Relaxed crystal structures

Mn(SeO3)2 (P21/c), relaxed in r2SCAN+U+rVV10:
{"group": "P2_1/c", "cell": {"a": 5.064, "b": 6.643, "c": 8.76, "beta": 124.26}, "sites": [["Mn", "2a", 0, 0, 0], ["Se", "4e", 0.3207, 0.177, 0.8044], ["O", "4e", 0.1963, 0.0776, 0.249], ["O", "4e", 0.2787, 0.726, 0.5794], ["O", "4e", 0.3006, 0.1633, 0.9952]]}

KMnO2 (P21/m), relaxed in r2SCAN+U+rVV10:
{"group": "P2_1/m", "cell": {"a": 10.787, "b": 2.899, "c": 6.947, "beta": 74.93}, "sites": [["Mn", "2e", 0.1239, 0.25, 0.0596], ["Mn", "2e", 0.3509, 0.75, 0.1868], ["K", "2e", 0.1216, 0.25, 0.5671], ["K", "2e", 0.3789, 0.75, 0.6897], ["O", "2e", 0.1285, 0.75, 0.2449], ["O", "2e", 0.1184, 0.75, 0.8787], ["O", "2e", 0.35, 0.25, 1.005], ["O", "2e", 0.3671, 0.25, 0.3634]]}

KMnO2 (Pmmn), relaxed in r2SCAN+U:
{"group": "Pmmn", "origin": 2, "cell": {"a": 2.898, "b": 5.196, "c": 7.021}, "sites": [["Mn", "2a", 0.25, 0.25, 0.6117], ["K", "2a", 0.25, 0.25, 0.1234], ["O", "2b", 0.25, 0.75, 0.2059], ["O", "2b", 0.25, 0.75, 0.5692]]}
